Relaxed structures from a DFT study of these cases:
- a Si vacancy with added 2 H near the interface of SiO2 on 4H-SiC(11-20)
- a Si vacancy near the interface of SiO2 on 4H-SiC(11-20)

They can include metastable forms and reference structures, such as a clean host or a free molecule. Learned potentials proposed many of the starting structures, and made any amorphous part.

A periodic cell (C80H4O57Si105, charge -1, net moment 1 μB), relaxed in r2SCAN:
246
Lattice="10.6618 0 0 0 10.0772 0 0.455 0.5969 26.1351" pbc="T T T"
C 8.102 2.116 0.518
Si 2.804 0.156 0.62
C 2.823 2.079 0.581
C 6.418 9.521 0.614
Si 8.119 0.213 0.713
Si 4.57 5.19 0.719
C 4.551 7.079 0.657
C 10.049 7.223 0.736
Si 6.343 7.625 0.662
Si 1.018 2.635 0.768
Si 6.328 2.726 0.767
C 0.932 4.532 0.773
C 6.336 4.598 0.811
Si 9.919 5.353 0.782
C 1.085 9.515 0.753
Si 1.174 7.671 0.887
Si 9.019 2.731 2.138
Si 0.125 0.173 2.225
Si 5.447 0.151 2.163
Si 3.696 2.67 2.186
C 3.683 4.554 2.236
C 7.269 7.109 2.217
Si 9.046 7.772 2.234
C 3.673 9.618 2.192
C 9.013 9.66 2.224
C 5.46 2.04 2.253
C 0.118 2.057 2.258
C 9.026 4.622 2.262
Si 1.909 5.163 2.288
Si 7.247 5.225 2.308
Si 3.718 7.714 2.252
C 1.981 7.034 2.368
C 2.792 2.061 3.736
C 8.132 2.089 3.715
C 6.356 9.617 3.721
Si 2.8 0.168 3.75
Si 8.127 0.196 3.76
Si 1.01 2.681 3.797
Si 6.349 2.683 3.784
C 1.015 4.563 3.814
C 6.348 4.574 3.808
Si 4.576 5.2 3.784
Si 9.908 5.214 3.807
C 4.61 7.1 3.772
C 9.914 7.116 3.779
Si 1.035 7.72 3.825
Si 6.378 7.733 3.767
C 1.026 9.61 3.761
Si 0.131 0.169 5.313
Si 5.463 0.168 5.289
C 0.127 2.06 5.322
C 5.462 2.061 5.311
Si 3.683 2.684 5.296
Si 9.014 2.695 5.296
C 3.686 4.574 5.313
C 9.017 4.582 5.324
Si 1.911 5.203 5.343
Si 7.241 5.208 5.34
C 1.92 7.1 5.345
C 7.252 7.105 5.307
Si 3.698 7.724 5.313
Si 9.023 7.734 5.32
C 3.687 9.614 5.289
C 9.012 9.626 5.296
Si 2.796 0.169 6.841
Si 8.127 0.174 6.846
C 2.793 2.062 6.831
C 8.125 2.068 6.834
C 4.583 7.101 6.84
C 9.913 7.106 6.849
Si 6.359 7.727 6.85
C 1.019 9.616 6.848
C 6.35 9.616 6.829
Si 1.014 2.688 6.87
Si 6.348 2.688 6.86
C 1.02 4.575 6.868
C 6.352 4.577 6.864
Si 4.576 5.205 6.86
Si 9.906 5.209 6.869
Si 1.026 7.727 6.874
C 5.456 2.064 8.391
C 10.787 2.067 8.406
Si 3.679 2.687 8.381
Si 9.01 2.698 8.396
C 3.68 4.575 8.386
C 9.026 4.583 8.387
Si 1.905 5.206 8.415
Si 7.25 5.204 8.409
C 1.915 7.104 8.399
C 7.249 7.103 8.379
Si 3.691 7.724 8.382
Si 9.026 7.725 8.396
C 3.682 9.614 8.375
C 9.013 9.615 8.377
Si 5.459 10.247 8.383
Si 10.787 10.251 8.398
C 2.786 2.059 9.905
C 8.118 2.055 9.919
Si 6.35 2.695 9.942
C 1.024 4.577 9.949
C 6.346 4.58 9.931
Si 4.584 5.203 9.926
C 4.588 7.098 9.898
C 9.92 7.102 9.92
Si 1.023 7.729 9.94
Si 6.365 7.724 9.921
C 1.01 9.621 9.933
C 6.342 9.615 9.916
Si 2.787 10.244 9.922
Si 8.121 10.249 9.921
Si 1.009 2.694 9.963
Si 9.9 5.202 9.983
Si 3.669 2.685 11.44
C 8.974 4.551 11.399
C 7.272 7.104 11.443
Si 3.702 7.712 11.431
C 9.002 9.619 11.45
C 5.445 2.069 11.481
C 10.772 2.082 11.516
Si 9.005 2.733 11.473
C 3.7 4.566 11.456
Si 1.915 5.217 11.484
Si 7.284 5.201 11.48
C 1.931 7.106 11.459
Si 9.05 7.709 11.469
C 3.678 9.602 11.455
Si 5.443 10.255 11.458
Si 10.775 10.26 11.483
C 2.742 2.03 12.92
C 4.648 7.039 12.904
C 8.081 2.042 12.989
Si 6.336 2.695 13.041
C 6.369 4.574 13.024
Si 4.598 5.159 13.005
C 9.953 7.269 13.021
Si 1.076 7.723 13.018
Si 6.385 7.741 12.952
C 1.004 9.62 13.016
C 6.303 9.632 12.99
Si 2.768 10.233 12.993
Si 8.085 10.229 12.985
Si 1.01 2.736 13.066
C 1.287 4.569 13.084
Si 3.571 2.603 14.441
Si 8.978 2.73 14.422
Si 3.861 7.686 14.402
Si 7.274 5.31 14.496
C 2.086 7.215 14.544
C 7.254 7.169 14.506
Si 9.016 7.702 14.54
C 3.727 9.527 14.485
C 8.977 9.571 14.482
Si 10.692 10.218 14.513
C 5.36 2.044 14.573
C 10.722 2.037 14.582
C 3.747 4.504 14.608
C 8.958 4.567 14.598
Si 2.017 5.336 14.619
Si 5.453 10.228 14.583
H 8.486 9.969 15.378
H 2.878 2.094 15.641
O 4.752 7.273 15.75
O 0.98 5.072 15.843
O 3.059 9.494 15.812
O 6.197 9.471 15.847
O 5.5 2.701 15.886
O 6.421 5.047 15.88
Si 10.036 5.331 15.884
O 9.709 6.94 15.867
O 0.559 9.473 15.874
O 8.461 2.324 15.963
O 0.347 2.439 15.987
Si 5 4.286 15.994
Si 6.292 7.822 15.97
Si 1.786 8.418 15.955
Si 9.691 2.824 16.925
O 9.623 4.441 17.212
O 4.353 4.602 17.437
O 6.93 7.496 17.439
O 1.672 7.621 17.353
O 9.687 2.086 18.337
Si 1.74 7.788 18.947
Si 7.164 8.132 18.916
Si 4.559 4.262 18.987
O 8.612 8.877 18.98
O 3.323 8.005 19.236
O 5.861 9.075 19.163
O 4.051 2.776 19.288
O 6.123 4.335 19.37
O 0.645 8.917 19.366
O 3.67 10.406 19.64
O 1.399 6.468 19.836
Si 9.32 2.12 19.899
O 3.732 5.274 19.915
Si 4.408 9.015 19.863
Si 9.844 9.213 19.999
Si 3.307 1.741 20.245
O 1.722 2.03 20.241
O 7.767 2.45 20.155
O 7.194 7.092 20.152
O 9.701 0.669 20.459
Si 6.882 3.697 20.649
O 10.164 3.211 20.74
Si 2.459 5.701 20.801
Si 0.987 2.99 21.313
O 7.75 4.866 21.332
O 1.724 4.419 21.436
O 9.73 8.408 21.389
O 4.61 8.647 21.425
Si 7.18 6.35 21.587
O 3.722 1.784 21.805
O 5.817 3.246 21.758
O 3.023 6.615 22.021
O 5.662 6.349 22.168
Si 4.417 7.363 22.388
Si 5.006 2.209 22.668
O 8.115 7.001 22.736
O 1.013 2.293 22.787
Si 8.992 8.353 22.816
O 5.904 0.922 22.985
O 7.995 9.579 23.129
Si 7.196 0.662 23.922
O 8.081 2.026 23.925
O 4.417 7.885 23.914
O 4.539 2.901 24.039
O 10.044 3.771 24.047
O 10.136 8.278 23.966
Si 0.861 3.128 24.163
O 2.227 4.016 24.338
O 7.595 4.561 24.432
Si 8.646 3.303 24.747
Si 3.64 3.664 25.125
Si 3.965 8.348 25.382
Si 10.303 8.978 25.407
O 6.477 10.47 25.378
O 4.318 5.095 25.529
Si 7.767 5.794 25.504
O 7.448 7.418 25.462
O 0.969 9.954 25.524
O 3.872 9.988 25.478
O 9.149 10.114 25.523
O 0.761 2.448 25.634
H 6.016 2.885 25.736
O 9.378 5.652 25.676
O 2.474 7.743 25.701
H 1.914 5.526 26.04

A periodic cell (C80H4O57Si105, net moment 2 μB), relaxed in r2SCAN:
246
Lattice="10.6618 0 0 0 10.0772 0 0.455 0.5969 26.1351" pbc="T T T"
C 8.104 2.119 0.518
Si 2.805 0.161 0.617
C 2.824 2.083 0.582
C 6.419 9.525 0.611
Si 8.12 0.217 0.708
Si 4.571 5.194 0.715
C 4.552 7.083 0.657
C 10.05 7.227 0.736
Si 6.343 7.629 0.657
Si 1.02 2.639 0.765
Si 6.33 2.73 0.764
C 0.933 4.535 0.774
C 6.337 4.602 0.811
Si 9.921 5.358 0.78
C 1.086 9.519 0.752
Si 1.175 7.675 0.884
Si 9.021 2.735 2.133
Si 0.126 0.177 2.22
Si 5.448 0.155 2.158
Si 3.697 2.674 2.182
C 3.684 4.558 2.236
C 7.27 7.113 2.217
Si 3.719 7.718 2.247
Si 9.046 7.777 2.229
C 3.675 9.622 2.192
C 9.014 9.664 2.224
C 5.462 2.044 2.254
C 0.12 2.061 2.259
C 9.027 4.626 2.265
Si 1.911 5.168 2.284
Si 7.249 5.229 2.303
C 1.982 7.038 2.368
Si 2.801 0.172 3.745
C 2.794 2.064 3.737
C 8.134 2.093 3.717
C 6.357 9.621 3.721
Si 8.128 0.2 3.754
Si 1.012 2.685 3.792
Si 6.351 2.687 3.779
C 1.017 4.567 3.815
C 6.349 4.577 3.809
Si 4.577 5.204 3.779
Si 9.91 5.218 3.803
C 4.611 7.104 3.772
C 9.915 7.12 3.78
Si 1.036 7.724 3.82
Si 6.379 7.737 3.761
C 1.027 9.614 3.761
Si 0.133 0.173 5.306
Si 5.464 0.172 5.282
C 0.128 2.064 5.324
C 5.464 2.065 5.313
Si 3.685 2.688 5.29
Si 9.017 2.698 5.29
C 3.688 4.578 5.315
C 9.018 4.585 5.33
Si 1.913 5.208 5.337
Si 7.242 5.213 5.334
C 1.922 7.104 5.346
C 7.253 7.109 5.307
Si 3.699 7.729 5.306
Si 9.023 7.739 5.313
C 3.688 9.618 5.289
C 9.013 9.63 5.296
Si 2.798 0.172 6.835
Si 8.128 0.177 6.838
C 2.795 2.066 6.832
C 8.127 2.072 6.836
C 4.584 7.105 6.841
Si 6.359 7.732 6.842
C 1.02 9.62 6.849
C 6.351 9.62 6.83
Si 1.017 2.69 6.863
Si 6.349 2.691 6.854
C 1.023 4.579 6.871
C 6.354 4.581 6.866
Si 4.578 5.21 6.853
Si 9.912 5.215 6.861
C 9.914 7.111 6.85
Si 1.028 7.732 6.868
C 5.458 2.067 8.393
C 10.788 2.07 8.407
Si 3.679 2.688 8.377
Si 9.014 2.695 8.387
C 3.686 4.577 8.388
C 9.023 4.583 8.397
Si 1.913 5.211 8.406
Si 7.247 5.213 8.4
C 1.917 7.108 8.4
C 7.25 7.108 8.38
Si 3.693 7.729 8.376
Si 9.024 7.732 8.385
C 3.683 9.617 8.376
C 9.014 9.62 8.377
Si 5.459 10.25 8.376
Si 10.79 10.253 8.391
C 2.786 2.061 9.907
C 8.117 2.063 9.918
Si 6.343 2.691 9.94
C 6.352 4.58 9.931
Si 4.58 5.208 9.924
Si 9.93 5.225 9.941
C 4.589 7.1 9.899
C 9.922 7.109 9.919
Si 1.031 7.736 9.935
Si 6.362 7.731 9.914
C 1.012 9.625 9.934
C 6.342 9.62 9.917
Si 2.79 10.245 9.919
Si 8.119 10.247 9.914
Si 1.011 2.692 9.957
C 1.029 4.58 9.95
C 8.93 4.52 11.338
Si 3.667 2.682 11.44
C 7.269 7.11 11.446
Si 3.706 7.714 11.432
C 9 9.626 11.449
C 5.443 2.068 11.483
C 10.775 2.08 11.52
Si 9.002 2.67 11.477
C 3.703 4.564 11.459
Si 1.929 5.22 11.476
Si 7.228 5.223 11.486
C 1.932 7.106 11.459
Si 9.042 7.728 11.452
C 3.678 9.602 11.456
Si 5.441 10.254 11.458
Si 10.781 10.253 11.482
C 2.744 2.026 12.924
C 4.646 7.038 12.907
C 8.075 2.033 12.99
Si 6.328 2.689 13.043
C 6.363 4.573 13.026
Si 4.59 5.16 13.013
C 9.95 7.292 13.007
Si 1.091 7.724 13.02
Si 6.378 7.745 12.96
C 1.002 9.617 13.018
C 6.299 9.631 12.993
Si 2.771 10.228 12.997
Si 8.078 10.219 12.988
Si 1.015 2.72 13.075
C 1.307 4.557 13.079
Si 8.972 2.71 14.425
Si 3.861 7.684 14.41
Si 3.572 2.597 14.45
Si 7.262 5.308 14.501
C 2.085 7.209 14.547
C 7.25 7.164 14.508
Si 9.008 7.701 14.543
C 3.723 9.525 14.492
C 8.976 9.567 14.48
Si 10.694 10.209 14.52
C 5.361 2.041 14.578
C 10.719 2.03 14.588
C 3.75 4.498 14.613
C 8.951 4.554 14.567
Si 2.028 5.332 14.628
Si 5.45 10.224 14.591
H 8.482 9.953 15.38
H 2.873 2.088 15.646
O 0.975 5.053 15.831
O 9.713 6.927 15.847
O 4.754 7.268 15.751
O 3.056 9.488 15.815
O 6.199 9.467 15.848
O 5.494 2.692 15.891
O 6.424 5.031 15.882
Si 10.036 5.322 15.868
O 0.555 9.461 15.874
O 8.448 2.315 15.957
O 0.333 2.43 15.99
Si 4.998 4.278 16.012
Si 6.291 7.82 15.986
Si 1.785 8.409 15.971
Si 9.673 2.813 16.93
O 9.591 4.437 17.177
O 4.35 4.6 17.445
O 6.94 7.486 17.44
O 1.664 7.602 17.355
O 9.67 2.092 18.342
Si 7.166 8.125 18.926
Si 4.557 4.261 19.002
Si 1.738 7.781 18.955
O 8.612 8.872 18.976
O 3.321 8.007 19.223
O 5.859 9.063 19.152
O 4.037 2.778 19.291
O 6.124 4.325 19.367
O 0.641 8.912 19.357
O 3.677 10.406 19.63
O 1.4 6.463 19.843
Si 9.314 2.116 19.913
O 3.737 5.284 19.919
Si 4.407 9.012 19.86
Si 9.843 9.207 20
Si 3.302 1.733 20.248
O 1.716 2.016 20.243
O 7.761 2.443 20.166
O 7.197 7.084 20.156
O 9.701 0.663 20.455
O 10.164 3.208 20.742
Si 6.877 3.693 20.656
Si 2.46 5.697 20.811
Si 0.988 2.981 21.316
O 7.747 4.86 21.337
O 1.731 4.408 21.435
O 9.73 8.401 21.388
O 4.606 8.642 21.419
Si 7.18 6.345 21.596
O 3.718 1.772 21.807
O 5.801 3.248 21.755
O 3.021 6.613 22.029
O 5.662 6.348 22.171
Si 4.417 7.362 22.39
Si 5.001 2.204 22.669
O 8.117 6.997 22.741
O 1.011 2.288 22.791
Si 8.994 8.35 22.817
O 5.906 0.921 22.981
O 7.998 9.578 23.128
Si 7.197 0.661 23.919
O 8.081 2.027 23.925
O 4.42 7.89 23.913
O 4.537 2.895 24.041
O 10.045 3.774 24.047
O 10.139 8.278 23.966
Si 0.86 3.128 24.163
O 2.226 4.016 24.34
O 7.593 4.563 24.431
Si 8.646 3.305 24.742
Si 3.64 3.666 25.122
Si 3.966 8.353 25.379
Si 10.306 8.981 25.403
O 6.478 10.472 25.377
O 4.319 5.096 25.529
Si 7.769 5.797 25.5
O 7.45 7.421 25.462
O 0.972 9.956 25.524
O 3.874 9.992 25.479
O 9.152 10.117 25.523
O 0.759 2.45 25.637
H 6.016 2.886 25.736
O 9.379 5.654 25.678
O 2.476 7.745 25.702
H 1.915 5.529 26.039

A periodic cell (C80H4O57Si105, charge -2, net moment 2 μB), relaxed in r2SCAN:
246
Lattice="10.6618 0 0 0 10.0772 0 0.455 0.5969 26.1351" pbc="T T T"
C 8.102 2.113 0.515
Si 2.805 0.153 0.62
C 2.825 2.076 0.578
C 6.418 9.518 0.614
Si 8.119 0.21 0.713
Si 4.571 5.187 0.719
C 4.551 7.077 0.656
C 10.049 7.221 0.733
Si 6.343 7.623 0.663
Si 1.019 2.633 0.766
Si 6.329 2.723 0.767
C 0.932 4.53 0.769
C 6.337 4.596 0.807
Si 9.919 5.351 0.779
C 1.085 9.513 0.751
Si 1.174 7.668 0.887
Si 9.019 2.728 2.138
Si 5.448 0.148 2.165
Si 0.126 0.17 2.225
C 5.46 2.037 2.25
Si 3.696 2.667 2.187
C 3.683 4.551 2.232
C 7.269 7.106 2.215
Si 9.046 7.77 2.234
C 3.674 9.616 2.19
C 9.014 9.657 2.222
C 0.119 2.054 2.254
C 9.026 4.62 2.254
Si 1.91 5.161 2.287
Si 7.248 5.222 2.307
Si 3.718 7.711 2.253
C 1.981 7.032 2.365
C 2.792 2.058 3.732
C 8.132 2.087 3.71
C 6.356 9.614 3.719
Si 2.8 0.166 3.752
Si 8.127 0.194 3.762
Si 1.01 2.679 3.797
Si 6.349 2.681 3.785
C 1.016 4.561 3.808
C 6.347 4.571 3.803
Si 4.576 5.197 3.785
Si 9.908 5.211 3.802
C 4.611 7.098 3.77
C 9.914 7.114 3.774
Si 1.035 7.718 3.827
Si 6.379 7.73 3.77
C 1.026 9.608 3.758
Si 0.131 0.168 5.316
Si 5.464 0.166 5.293
C 0.126 2.058 5.318
C 5.462 2.058 5.308
Si 3.683 2.682 5.298
Si 9.013 2.694 5.297
C 3.685 4.572 5.309
C 9.016 4.58 5.309
Si 1.91 5.201 5.344
Si 7.241 5.205 5.34
C 1.921 7.098 5.342
C 7.252 7.103 5.304
Si 3.698 7.722 5.316
Si 9.024 7.732 5.322
C 3.687 9.612 5.287
C 9.011 9.624 5.293
Si 2.796 0.167 6.845
C 2.792 2.061 6.827
C 8.124 2.065 6.828
C 4.583 7.099 6.838
C 9.913 7.105 6.843
C 1.018 9.615 6.846
C 6.35 9.613 6.827
Si 8.128 0.173 6.85
Si 1.012 2.687 6.873
Si 6.348 2.686 6.863
C 1.019 4.574 6.861
C 6.35 4.575 6.858
Si 4.576 5.202 6.863
Si 9.904 5.206 6.859
Si 1.025 7.725 6.877
Si 6.36 7.724 6.855
C 5.455 2.062 8.387
C 10.787 2.066 8.403
Si 3.679 2.687 8.385
Si 9.007 2.699 8.4
C 3.677 4.575 8.38
C 9.027 4.582 8.359
Si 1.902 5.204 8.416
Si 7.252 5.199 8.412
C 1.914 7.103 8.396
C 7.249 7.1 8.377
Si 3.69 7.723 8.387
Si 9.026 7.723 8.401
C 3.682 9.612 8.373
C 9.013 9.612 8.374
Si 5.46 10.246 8.389
Si 10.786 10.251 8.403
C 8.116 2.047 9.915
C 2.786 2.059 9.903
Si 6.353 2.696 9.946
C 1.024 4.578 9.941
C 6.338 4.579 9.925
Si 4.583 5.2 9.929
C 4.587 7.096 9.897
C 9.92 7.101 9.916
Si 1.019 7.728 9.944
Si 6.367 7.72 9.93
C 1.011 9.622 9.932
C 6.342 9.61 9.916
Si 2.787 10.245 9.928
Si 8.12 10.249 9.927
Si 1.007 2.697 9.969
Si 9.889 5.194 9.973
C 8.971 4.549 11.346
Si 3.672 2.688 11.445
C 7.273 7.101 11.443
Si 3.703 7.711 11.436
C 5.448 2.07 11.481
C 10.773 2.086 11.514
Si 9.005 2.756 11.475
C 3.698 4.569 11.456
Si 1.91 5.218 11.487
Si 7.303 5.191 11.48
C 1.929 7.108 11.459
Si 9.051 7.702 11.478
C 3.679 9.603 11.454
C 9.002 9.618 11.452
Si 5.446 10.256 11.465
Si 10.772 10.266 11.489
C 2.741 2.035 12.918
C 4.65 7.041 12.905
C 8.094 2.056 13.003
Si 6.351 2.703 13.046
C 6.379 4.576 13.03
Si 4.61 5.159 13.01
C 9.956 7.276 13.03
Si 1.072 7.729 13.023
Si 6.395 7.737 12.962
C 1.004 9.625 13.017
C 6.308 9.633 12.992
Si 2.765 10.24 12.994
Si 8.092 10.243 12.997
Si 1.002 2.743 13.075
C 1.284 4.574 13.085
Si 3.572 2.609 14.439
Si 3.859 7.689 14.401
Si 8.978 2.8 14.452
Si 7.338 5.29 14.516
C 2.084 7.22 14.543
C 7.258 7.169 14.512
C 3.728 9.532 14.482
C 8.978 9.567 14.488
Si 10.684 10.232 14.517
C 5.362 2.05 14.571
C 10.724 2.045 14.586
C 3.737 4.509 14.605
C 8.981 4.597 14.593
Si 1.996 5.337 14.627
Si 9.022 7.689 14.558
Si 5.456 10.232 14.584
H 8.491 9.982 15.378
H 2.884 2.095 15.639
O 4.741 7.285 15.754
O 3.056 9.501 15.808
O 5.51 2.72 15.879
O 0.968 5.086 15.851
O 6.391 5.095 15.88
Si 9.995 5.303 15.886
O 9.704 6.94 15.895
Si 1.781 8.426 15.945
O 0.558 9.483 15.878
O 6.189 9.471 15.853
O 8.5 2.277 15.992
O 0.381 2.433 15.991
Si 4.998 4.305 15.979
Si 6.29 7.816 15.96
Si 9.722 2.816 16.931
O 9.688 4.419 17.275
O 4.338 4.598 17.432
O 6.913 7.503 17.447
O 1.682 7.64 17.355
O 9.733 2.049 18.344
Si 1.739 7.793 18.942
Si 7.158 8.142 18.91
Si 4.556 4.257 18.972
O 8.608 8.883 18.987
O 5.86 9.091 19.177
O 4.079 2.758 19.283
O 3.325 7.994 19.253
O 6.115 4.351 19.372
O 0.647 8.922 19.378
O 3.647 10.396 19.659
O 1.395 6.474 19.837
Si 9.33 2.113 19.887
O 3.716 5.245 19.919
Si 4.405 9.014 19.868
Si 9.842 9.217 20
O 7.774 2.458 20.129
Si 3.311 1.746 20.242
O 1.731 2.053 20.238
O 7.186 7.107 20.157
O 9.691 0.667 20.483
Si 6.89 3.701 20.632
O 10.156 3.204 20.751
Si 2.45 5.701 20.797
Si 0.982 2.998 21.312
O 7.755 4.871 21.322
O 9.729 8.401 21.389
O 4.613 8.646 21.433
O 1.702 4.434 21.453
Si 7.179 6.351 21.581
O 3.728 1.797 21.803
O 5.841 3.24 21.755
O 3.024 6.612 22.019
O 5.662 6.342 22.169
Si 4.418 7.358 22.387
Si 5.015 2.215 22.662
O 8.111 6.998 22.737
O 1.018 2.291 22.785
Si 8.99 8.349 22.813
O 5.902 0.921 22.987
O 7.992 9.575 23.13
Si 7.195 0.659 23.922
O 8.081 2.023 23.924
O 4.416 7.877 23.915
O 4.548 2.908 24.034
O 10.046 3.766 24.046
O 10.133 8.276 23.965
Si 0.864 3.125 24.16
O 2.231 4.013 24.336
O 7.597 4.558 24.429
Si 8.647 3.299 24.747
Si 3.644 3.662 25.123
Si 3.966 8.344 25.382
Si 10.303 8.976 25.406
O 6.477 10.468 25.378
O 4.319 5.094 25.527
Si 7.768 5.792 25.501
O 7.447 7.416 25.46
O 0.968 9.952 25.521
O 3.872 9.984 25.476
O 9.149 10.112 25.521
O 0.764 2.446 25.63
H 6.018 2.884 25.734
O 9.38 5.654 25.669
O 2.473 7.741 25.699
H 1.916 5.524 26.036

A periodic cell (C80H4O57Si105), relaxed in r2SCAN:
246
Lattice="10.6618 0 0 0 10.0772 0 0.455 0.5969 26.1351" pbc="T T T"
C 8.098 2.11 0.521
Si 2.8 0.15 0.62
C 2.817 2.073 0.582
C 6.413 9.514 0.614
Si 8.114 0.206 0.712
Si 4.564 5.183 0.722
C 4.546 7.072 0.659
C 10.044 7.216 0.738
Si 6.338 7.618 0.66
Si 1.012 2.626 0.764
Si 6.323 2.719 0.768
C 0.926 4.523 0.779
C 6.33 4.591 0.816
Si 9.915 5.346 0.788
C 1.082 9.508 0.756
Si 1.17 7.662 0.888
Si 9.014 2.723 2.138
Si 5.442 0.143 2.162
Si 0.12 0.163 2.225
Si 3.691 2.661 2.185
C 3.678 4.545 2.241
C 7.263 7.101 2.219
Si 9.04 7.764 2.233
C 3.669 9.609 2.194
C 9.008 9.651 2.227
C 0.113 2.047 2.258
C 5.455 2.031 2.256
C 9.021 4.614 2.272
Si 1.904 5.154 2.292
Si 7.242 5.217 2.31
Si 3.712 7.705 2.251
C 1.975 7.025 2.372
Si 2.795 0.158 3.748
C 2.788 2.05 3.738
C 8.128 2.08 3.721
C 6.351 9.607 3.723
Si 8.122 0.187 3.759
Si 1.006 2.67 3.794
Si 6.345 2.674 3.783
C 1.01 4.552 3.822
C 6.343 4.564 3.814
Si 4.57 5.19 3.786
Si 9.903 5.204 3.815
C 4.604 7.09 3.776
C 9.908 7.106 3.784
Si 1.028 7.709 3.827
Si 6.372 7.723 3.764
C 1.021 9.599 3.764
Si 0.127 0.156 5.311
Si 5.458 0.157 5.285
C 0.123 2.047 5.324
C 5.458 2.05 5.314
Si 3.679 2.672 5.293
Si 9.011 2.684 5.296
C 3.68 4.562 5.321
C 9.012 4.571 5.344
Si 1.904 5.19 5.348
Si 7.235 5.198 5.341
C 7.245 7.095 5.309
Si 3.691 7.712 5.312
Si 9.016 7.723 5.318
C 3.682 9.601 5.292
C 9.007 9.615 5.301
C 1.913 7.086 5.353
Si 8.122 0.164 6.843
C 2.79 2.047 6.834
C 8.122 2.059 6.841
C 4.575 7.087 6.846
Si 6.351 7.716 6.844
C 6.345 9.606 6.83
Si 2.792 10.23 6.838
Si 1.012 2.67 6.863
Si 6.344 2.679 6.856
C 1.012 4.56 6.884
C 6.348 4.566 6.87
Si 4.572 5.191 6.861
Si 9.899 5.199 6.886
C 9.903 7.095 6.856
Si 1.018 7.711 6.877
C 1.015 9.598 6.852
C 10.783 2.04 8.4
C 5.457 2.054 8.393
Si 3.679 2.668 8.377
Si 9.01 2.685 8.392
C 3.677 4.556 8.397
C 9.015 4.571 8.431
Si 1.908 5.187 8.421
Si 7.233 5.197 8.414
C 1.907 7.081 8.411
C 7.237 7.093 8.379
Si 3.681 7.707 8.38
Si 9.012 7.716 8.391
C 3.679 9.596 8.376
C 9.005 9.609 8.385
Si 5.455 10.239 8.375
Si 10.785 10.223 8.394
C 2.786 2.034 9.907
C 8.126 2.081 9.934
Si 1.006 2.658 9.937
Si 6.345 2.694 9.938
C 6.344 4.574 9.943
Si 4.577 5.185 9.93
C 4.568 7.08 9.905
C 9.909 7.092 9.921
Si 6.344 7.723 9.906
C 1.013 9.585 9.94
C 6.339 9.614 9.912
Si 2.786 10.217 9.917
Si 8.12 10.252 9.923
C 1.015 4.54 9.96
Si 9.905 5.202 9.99
Si 1.016 7.683 9.951
Si 3.689 2.648 11.432
C 7.246 7.114 11.419
Si 3.683 7.669 11.441
Si 9.012 7.718 11.446
C 5.451 2.042 11.475
C 10.778 2.057 11.5
Si 9.018 2.738 11.473
C 3.697 4.527 11.481
Si 1.904 5.071 11.53
Si 7.277 5.229 11.503
C 1.904 7.004 11.503
C 3.665 9.568 11.459
C 9.005 9.61 11.453
Si 5.438 10.234 11.451
Si 10.779 10.225 11.476
C 9.041 4.642 11.563
C 2.756 2.012 12.92
C 9.214 5.457 12.921
C 4.654 7.029 12.907
Si 6.397 7.746 12.944
C 8.088 2.05 12.967
Si 6.335 2.685 13.024
Si 1.067 2.773 12.974
C 6.358 4.55 12.997
Si 4.619 5.153 12.992
C 9.817 6.921 12.968
Si 1 7.61 13.019
C 0.982 9.537 13.011
C 6.309 9.633 12.987
Si 2.748 10.194 12.985
Si 8.091 10.237 12.977
Si 9.013 2.806 14.339
C 9.109 4.673 14.263
Si 7.356 5.33 14.374
Si 3.899 7.712 14.396
C 10.752 2.082 14.532
Si 3.575 2.568 14.456
C 7.259 7.185 14.503
Si 9.011 7.708 14.477
C 3.731 9.538 14.484
C 9.011 9.572 14.452
Si 10.717 10.233 14.485
C 5.371 2.035 14.57
C 3.787 4.485 14.616
C 2.115 7.221 14.579
Si 5.468 10.223 14.577
Si 2.279 5.46 14.913
H 8.516 9.921 15.367
O 0.986 4.941 15.648
H 2.877 2.088 15.662
Si 10.036 5.329 15.717
O 4.764 7.274 15.747
O 6.508 5.019 15.791
O 9.796 6.944 15.764
O 3.088 9.497 15.823
O 6.203 9.471 15.844
O 8.456 2.451 15.861
O 5.523 2.668 15.89
O 0.584 9.515 15.864
O 0.341 2.407 15.954
Si 5.111 4.265 15.995
Si 6.314 7.819 15.972
Si 1.797 8.457 15.985
Si 9.68 2.864 16.86
O 9.631 4.493 17.057
O 1.671 7.609 17.347
O 4.431 4.624 17.409
O 6.957 7.476 17.427
O 9.632 2.169 18.283
Si 7.185 8.11 18.912
Si 4.583 4.295 18.981
Si 1.743 7.801 18.953
O 8.623 8.871 18.959
O 5.88 9.044 19.147
O 3.316 8.065 19.212
O 3.981 2.848 19.279
O 0.643 8.924 19.341
O 6.144 4.313 19.366
O 3.772 10.459 19.607
O 1.419 6.475 19.831
Si 9.326 2.153 19.867
O 3.78 5.364 19.861
Si 4.431 9.034 19.855
Si 9.846 9.228 19.981
O 7.227 7.068 20.14
Si 3.315 1.756 20.236
O 1.718 1.968 20.237
O 7.778 2.449 20.172
O 9.723 0.697 20.385
O 10.197 3.236 20.687
Si 6.889 3.692 20.665
Si 2.497 5.705 20.78
Si 1.007 2.977 21.285
O 7.758 4.859 21.344
O 1.8 4.382 21.366
O 9.736 8.451 21.384
O 4.606 8.654 21.415
Si 7.199 6.349 21.589
O 3.72 1.797 21.796
O 5.809 3.249 21.758
O 3.04 6.607 22.014
O 5.68 6.367 22.161
Si 4.428 7.37 22.385
Si 5 2.209 22.672
O 8.143 7.004 22.723
O 1.004 2.31 22.77
Si 9.001 8.367 22.813
O 5.897 0.921 22.983
O 7.989 9.579 23.128
Si 7.188 0.66 23.924
O 8.073 2.024 23.927
O 4.416 7.887 23.911
O 4.534 2.899 24.041
O 10.036 3.77 24.045
O 10.143 8.285 23.961
Si 0.854 3.131 24.157
O 2.221 4.016 24.333
O 7.587 4.558 24.433
Si 8.64 3.3 24.748
Si 3.632 3.662 25.125
Si 3.961 8.343 25.382
Si 10.302 8.974 25.408
O 6.471 10.465 25.379
O 4.311 5.091 25.533
Si 7.762 5.787 25.508
O 7.443 7.411 25.462
O 0.967 9.949 25.529
O 3.869 9.982 25.48
O 9.146 10.108 25.525
O 0.757 2.445 25.626
H 6.01 2.877 25.738
O 9.371 5.641 25.686
O 2.471 7.735 25.703
H 1.908 5.521 26.046
